Relaxed structures from a DFT study of these cases:
- Al in place of one Ti atom 1.0 Å below the Si-terminated C49-TiSi2(021) surface; axes a < c < b
- Al in place of one Ti atom 1.3 Å below the Si-terminated C49-TiSi2(021) surface; axes a < c < b
- Al in place of one Ti atom 4.2 Å below the Si-terminated C49-TiSi2(021) surface; axes a < c < b
- Al in place of one Ti atom 4.5 Å below the Si-terminated C49-TiSi2(021) surface; axes a < c < b

They can include metastable forms, forms that only their symmetry keeps from distorting, and reference structures, such as a clean host or a free molecule. Many lattices were held, and may come from another functional. Learned potentials proposed many of the starting structures, and made any amorphous part.

A slab (1 Al, 48 Si and 23 Ti atoms), relaxed in rev-vdW-DF2 with the first 24 atoms held:
72
Lattice="9.3262 0 0 -3.2944 8.7249 0 0 0 25.3" pbc="T T F"
Si 5.663 0.383 5.5
Si 7.674 3.291 5.5
Si 0.358 6.2 5.5
Si 3.088 2.163 5.871
Si 5.099 5.072 5.871
Si -2.217 7.98 5.871
Ti 8.273 0.728 6.526
Ti 0.958 3.636 6.526
Ti 2.968 6.545 6.526
Ti 5.544 2.615 6.798
Ti -1.771 5.523 6.798
Ti 0.239 8.431 6.798
Si 1.403 1.179 7.454
Si 3.414 4.087 7.454
Si 5.425 6.996 7.454
Si 6.144 0.051 7.824
Si 8.154 2.959 7.824
Si 0.839 5.868 7.824
Si 4.296 1.328 8.66
Si 6.307 4.237 8.66
Si -1.009 7.145 8.66
Si 9.037 0.2 9.031
Si 1.721 3.109 9.031
Si 3.732 6.017 9.031
Ti 6.914 1.671 9.694
Ti -0.405 4.578 9.706
Ti 1.606 7.483 9.694
Ti 2.178 0.648 10.011
Ti 4.184 3.55 10.011
Ti 6.193 6.464 10.009
Si 0.046 2.118 10.632
Si 2.056 5.025 10.632
Si 4.06 7.939 10.624
Si 4.788 0.988 10.996
Si 6.789 3.9 10.993
Si -0.523 6.812 10.993
Si 2.945 2.262 11.864
Si 4.96 5.161 11.863
Si -2.349 8.079 11.862
Si 7.673 1.153 12.207
Si 0.357 4.052 12.231
Si 2.359 6.956 12.207
Ti 5.554 2.594 12.863
Ti -1.776 5.526 12.854
Ti 0.262 8.429 12.864
Ti 4.837 7.402 13.095
Ti 0.806 1.585 13.152
Ti 2.823 4.502 13.152
Si 8.004 3.071 13.818
Si 0.681 5.968 13.819
Si 6.046 0.119 13.862
Si 3.456 1.908 14.192
Si 5.452 4.82 14.194
Si -1.859 7.738 14.193
Si 8.804 0.223 15.014
Si 1.621 3.178 15.015
Si 3.63 6.224 15.014
Si 6.265 2.121 15.431
Si 0.954 7.931 15.431
Si -1.038 5.016 15.49
Ti 2.117 0.658 15.997
Ti 4.153 3.602 15.997
Ti 6.138 6.502 15.981
Ti -0.525 2.504 16.263
Ti 1.493 5.424 16.263
Si 6.695 3.916 17.028
Si -0.574 6.895 17.028
Si 4.524 1.169 17.058
Al 3.263 8.478 17.071
Si 9.091 0.045 17.334
Si 1.862 3.01 17.343
Si 3.898 6.011 17.335

A slab (1 Al, 48 Si and 23 Ti atoms), relaxed in rev-vdW-DF2 with the first 24 atoms held:
72
Lattice="9.3262 0 0 -3.2944 8.7249 0 0 0 25.3" pbc="T T F"
Si 5.663 0.383 5.5
Si 7.674 3.291 5.5
Si 0.358 6.2 5.5
Si 3.088 2.163 5.871
Si 5.099 5.072 5.871
Si -2.217 7.98 5.871
Ti 8.273 0.728 6.526
Ti 0.958 3.636 6.526
Ti 2.968 6.545 6.526
Ti 5.544 2.615 6.798
Ti -1.771 5.523 6.798
Ti 0.239 8.431 6.798
Si 1.403 1.179 7.454
Si 3.414 4.087 7.454
Si 5.425 6.996 7.454
Si 6.144 0.051 7.824
Si 8.154 2.959 7.824
Si 0.839 5.868 7.824
Si 4.296 1.328 8.66
Si 6.307 4.237 8.66
Si -1.009 7.145 8.66
Si 9.037 0.2 9.031
Si 1.721 3.109 9.031
Si 3.732 6.017 9.031
Ti 6.912 1.673 9.698
Ti -0.404 4.578 9.706
Ti 1.606 7.483 9.694
Ti 2.173 0.646 10.013
Ti 4.185 3.551 10.01
Ti 6.194 6.468 10.008
Si 0.045 2.12 10.632
Si 2.06 5.026 10.629
Si 4.06 7.939 10.623
Si 4.783 0.983 10.998
Si 6.792 3.91 10.994
Si -0.523 6.81 10.998
Si 2.938 2.263 11.855
Si 4.958 5.174 11.854
Si -2.347 8.074 11.873
Si 7.675 1.153 12.206
Si 0.362 4.058 12.225
Si 2.355 6.955 12.205
Ti 5.552 2.603 12.85
Ti -1.778 5.536 12.87
Ti 0.255 8.419 12.873
Ti 2.829 4.51 13.144
Ti 4.834 7.408 13.108
Ti 0.803 1.58 13.159
Si 6.042 0.11 13.848
Si 8.015 3.091 13.793
Si 0.681 5.961 13.822
Si 3.452 1.897 14.172
Si 5.428 4.859 14.184
Si -1.885 7.756 14.222
Si 8.75 0.238 15.042
Si 1.631 3.176 14.994
Si 3.6 6.248 15.026
Si 6.274 2.143 15.332
Si 1.035 7.893 15.448
Si -1.057 5.026 15.542
Ti 4.142 3.592 15.937
Ti 2.165 0.668 16.028
Ti 6.096 6.516 16.041
Ti -0.492 2.533 16.198
Ti 1.497 5.404 16.291
Si 4.614 1.157 16.944
Si 6.596 3.903 17.009
Si -0.55 6.913 17.034
Si 1.883 3.021 17.322
Si 3.812 6.09 17.322
Si 9.162 0.054 17.357
Al 6.934 1.296 17.71

A slab (1 Al, 48 Si and 23 Ti atoms), relaxed in rev-vdW-DF2 with the first 24 atoms held:
72
Lattice="9.3262 0 0 -3.2944 8.7249 0 0 0 25.3" pbc="T T F"
Si 5.663 0.383 5.5
Si 7.674 3.291 5.5
Si 0.358 6.2 5.5
Si 3.088 2.163 5.871
Si 5.099 5.072 5.871
Si -2.217 7.98 5.871
Ti 8.273 0.728 6.526
Ti 0.958 3.636 6.526
Ti 2.968 6.545 6.526
Ti 5.544 2.615 6.798
Ti -1.771 5.523 6.798
Ti 0.239 8.431 6.798
Si 1.403 1.179 7.454
Si 3.414 4.087 7.454
Si 5.425 6.996 7.454
Si 6.144 0.051 7.824
Si 8.154 2.959 7.824
Si 0.839 5.868 7.824
Si 4.296 1.328 8.66
Si 6.307 4.237 8.66
Si -1.009 7.145 8.66
Si 9.037 0.2 9.031
Si 1.721 3.109 9.031
Si 3.732 6.017 9.031
Ti 6.91 1.665 9.698
Ti -0.405 4.578 9.695
Ti 1.61 7.489 9.698
Ti 2.172 0.643 10.003
Ti 4.187 3.557 10.003
Ti 6.196 6.462 10.02
Si 0.047 2.107 10.629
Si 2.067 5.028 10.629
Si 4.08 7.925 10.639
Si 4.779 0.994 10.992
Si 6.781 3.896 10.98
Si -0.523 6.821 10.979
Si 2.941 2.264 11.849
Si 4.987 5.142 11.926
Si -2.323 8.06 11.926
Si 7.67 1.136 12.226
Si 0.356 4.052 12.202
Si 2.374 6.965 12.226
Ti 5.535 2.623 12.846
Ti -1.77 5.522 12.81
Ti 0.228 8.436 12.846
Ti 0.799 1.596 13.129
Ti 2.81 4.504 13.128
Ti 4.845 7.397 13.17
Si 6.014 0.141 13.822
Si 7.994 3.057 13.77
Si 0.691 5.982 13.77
Si 3.467 1.9 14.17
Si 5.608 4.849 14.336
Si -1.83 7.583 14.335
Si 1.611 3.184 14.972
Si 8.999 0.241 15.078
Si 3.681 6.036 15.074
Si 6.269 2.084 15.435
Si -1.117 5.073 15.353
Si 0.993 7.941 15.433
Ti 2.169 0.736 15.989
Ti 4.097 3.526 15.988
Ti -0.582 2.614 16.201
Ti 1.374 5.437 16.201
Ti 3.529 8.303 16.294
Si 4.721 1.034 17.026
Si 6.624 3.995 16.975
Si -0.658 6.932 16.979
Al 5.999 6.618 17.107
Si 1.776 3.069 17.309
Si -0.094 0.411 17.446
Si 3.619 5.758 17.441

A slab (1 Al, 48 Si and 23 Ti atoms), relaxed in rev-vdW-DF2 with the first 24 atoms held:
72
Lattice="9.3262 0 0 -3.2944 8.7249 0 0 0 25.3" pbc="T T F"
Si 5.663 0.383 5.5
Si 7.674 3.291 5.5
Si 0.358 6.2 5.5
Si 3.088 2.163 5.871
Si 5.099 5.072 5.871
Si -2.217 7.98 5.871
Ti 8.273 0.728 6.526
Ti 0.958 3.636 6.526
Ti 2.968 6.545 6.526
Ti 5.544 2.615 6.798
Ti -1.771 5.523 6.798
Ti 0.239 8.431 6.798
Si 1.403 1.179 7.454
Si 3.414 4.087 7.454
Si 5.425 6.996 7.454
Si 6.144 0.051 7.824
Si 8.154 2.959 7.824
Si 0.839 5.868 7.824
Si 4.296 1.328 8.66
Si 6.307 4.237 8.66
Si -1.009 7.145 8.66
Si 9.037 0.2 9.031
Si 1.721 3.109 9.031
Si 3.732 6.017 9.031
Ti 6.921 1.652 9.716
Ti -0.413 4.584 9.696
Ti 1.626 7.483 9.716
Ti 2.179 0.65 10.004
Ti 4.182 3.548 10.004
Ti 6.192 6.465 10.01
Si 0.051 2.127 10.629
Si 2.049 5.017 10.629
Si 4.086 7.921 10.639
Si 4.765 1.004 10.981
Si 6.785 3.899 10.991
Si -0.524 6.817 10.991
Si 2.955 2.255 11.877
Si 4.939 5.153 11.868
Si -2.349 8.101 11.868
Si 7.678 1.169 12.237
Si 0.326 4.073 12.228
Si 2.345 6.946 12.237
Ti -1.797 5.541 12.849
Ti 5.555 2.595 12.856
Ti 0.261 8.428 12.856
Ti 0.807 1.618 13.136
Ti 2.792 4.49 13.136
Al 4.859 7.386 13.223
Si 7.987 3.084 13.832
Si 0.663 5.98 13.832
Si 5.986 0.16 13.854
Si 3.483 1.891 14.233
Si 5.48 4.77 14.224
Si -1.801 7.73 14.224
Si 8.935 0.319 15.02
Si 1.616 3.181 15.021
Si 3.584 6.069 15.02
Si 6.267 2.137 15.516
Si -1.073 5.04 15.475
Si 0.941 7.924 15.516
Ti 2.092 0.703 16.035
Ti 4.102 3.611 16.035
Ti 6.092 6.534 15.957
Ti -0.558 2.568 16.295
Ti 1.421 5.432 16.295
Ti 3.462 8.352 16.294
Si 4.668 1.071 17.05
Si 6.652 4.021 17.047
Si -0.685 6.899 17.047
Si 9.143 0.146 17.336
Si 1.82 3.04 17.345
Si 3.819 5.937 17.337

A slab (1 Al, 48 Si and 23 Ti atoms), relaxed in rev-vdW-DF2 with the first 24 atoms held:
72
Lattice="9.3262 0 0 -3.2944 8.7249 0 0 0 25.3" pbc="T T F"
Si 5.663 0.383 5.5
Si 7.674 3.291 5.5
Si 0.358 6.2 5.5
Si 3.088 2.163 5.871
Si 5.099 5.072 5.871
Si -2.217 7.98 5.871
Ti 8.273 0.728 6.526
Ti 0.958 3.636 6.526
Ti 2.968 6.545 6.526
Ti 5.544 2.615 6.798
Ti -1.771 5.523 6.798
Ti 0.239 8.431 6.798
Si 1.403 1.179 7.454
Si 3.414 4.087 7.454
Si 5.425 6.996 7.454
Si 6.144 0.051 7.824
Si 8.154 2.959 7.824
Si 0.839 5.868 7.824
Si 4.296 1.328 8.66
Si 6.307 4.237 8.66
Si -1.009 7.145 8.66
Si 9.037 0.2 9.031
Si 1.721 3.109 9.031
Si 3.732 6.017 9.031
Ti 6.911 1.681 9.687
Ti -0.415 4.574 9.687
Ti 1.606 7.486 9.687
Ti 2.18 0.642 10.027
Ti 4.18 3.557 10.001
Ti 6.191 6.466 10.001
Si 0.046 2.117 10.629
Si 2.045 5.027 10.619
Si 4.062 7.945 10.619
Si 4.784 0.988 10.998
Si 6.772 3.915 10.978
Si -0.517 6.809 10.999
Si 2.963 2.276 11.88
Si 4.942 5.18 11.868
Si -2.367 8.057 11.879
Si 7.657 1.157 12.217
Si 0.339 4.061 12.217
Si 2.302 7.005 12.211
Ti 5.549 2.638 12.847
Ti -1.792 5.51 12.847
Al 0.177 8.474 12.998
Ti 0.804 1.593 13.134
Ti 2.788 4.537 13.129
Ti 4.783 7.422 13.129
Si 5.99 0.198 13.828
Si 8.003 3.064 13.82
Si 0.647 5.959 13.828
Si 3.492 1.974 14.236
Si 5.471 4.815 14.229
Si -1.897 7.67 14.236
Si 8.895 0.284 14.989
Si 1.592 3.211 14.989
Si 3.612 6.1 15.005
Si 6.256 2.144 15.493
Si -1.08 5.024 15.493
Si 0.925 7.957 15.647
Ti 2.087 0.706 15.959
Ti 4.104 3.64 16.053
Ti 6.087 6.508 16.053
Ti -0.554 2.533 16.277
Ti 1.428 5.469 16.264
Ti 3.431 8.366 16.264
Si 4.659 1.157 17.076
Si 6.679 3.979 17.062
Si -0.721 6.866 17.076
Si 9.122 0.14 17.309
Si 1.808 3.05 17.309
Si 3.79 5.977 17.329

A slab (1 Al, 48 Si and 23 Ti atoms), relaxed in rev-vdW-DF2 with the first 24 atoms held:
72
Lattice="9.3262 0 0 -3.2944 8.7249 0 0 0 25.3" pbc="T T F"
Si 5.663 0.383 5.5
Si 7.674 3.291 5.5
Si 0.358 6.2 5.5
Si 3.088 2.163 5.871
Si 5.099 5.072 5.871
Si -2.217 7.98 5.871
Ti 8.273 0.728 6.526
Ti 0.958 3.636 6.526
Ti 2.968 6.545 6.526
Ti 5.544 2.615 6.798
Ti -1.771 5.523 6.798
Ti 0.239 8.431 6.798
Si 1.403 1.179 7.454
Si 3.414 4.087 7.454
Si 5.425 6.996 7.454
Si 6.144 0.051 7.824
Si 8.154 2.959 7.824
Si 0.839 5.868 7.824
Si 4.296 1.328 8.66
Si 6.307 4.237 8.66
Si -1.009 7.145 8.66
Si 9.037 0.2 9.031
Si 1.721 3.109 9.031
Si 3.732 6.017 9.031
Ti 6.886 1.685 9.683
Ti -0.428 4.596 9.683
Ti 1.608 7.485 9.674
Ti 2.177 0.644 9.991
Ti 4.171 3.556 9.996
Ti 6.189 6.475 9.996
Si 0.042 2.12 10.614
Si 2.046 5.031 10.609
Si 4.058 7.941 10.609
Si 6.762 3.922 10.978
Si 4.742 0.901 11.051
Si -0.452 6.878 11.052
Si 4.911 5.202 11.821
Si 2.963 2.205 11.894
Si -2.299 8.082 11.895
Si 7.663 1.163 12.182
Si 0.335 4.053 12.182
Si 2.231 7.054 12.221
Ti 5.514 2.641 12.83
Ti -1.807 5.541 12.83
Ti 0.784 1.607 13.14
Ti 2.797 4.518 13.102
Ti 4.804 7.421 13.102
Si 6.003 0.217 13.753
Si 7.99 3.073 13.776
Si 0.634 5.941 13.754
Si 3.465 1.772 14.193
Si 5.416 4.853 14.16
Si -1.716 7.765 14.194
Si 8.938 0.238 14.977
Si 1.65 3.187 14.977
Si 3.554 6.14 14.978
Al 0.842 8.015 15.147
Si 6.286 2.149 15.438
Si -1.074 4.994 15.438
Ti 4.108 3.647 15.992
Ti 6.081 6.502 15.993
Ti 2.042 0.738 16.061
Ti -0.551 2.531 16.245
Ti 1.418 5.482 16.227
Ti 3.415 8.371 16.227
Si 4.562 1.268 16.934
Si -0.857 6.918 16.933
Si 6.677 3.982 17.011
Si 9.04 0.14 17.306
Si 1.779 3.127 17.306
Si 3.856 5.931 17.306
Si 1.199 7.768 17.727
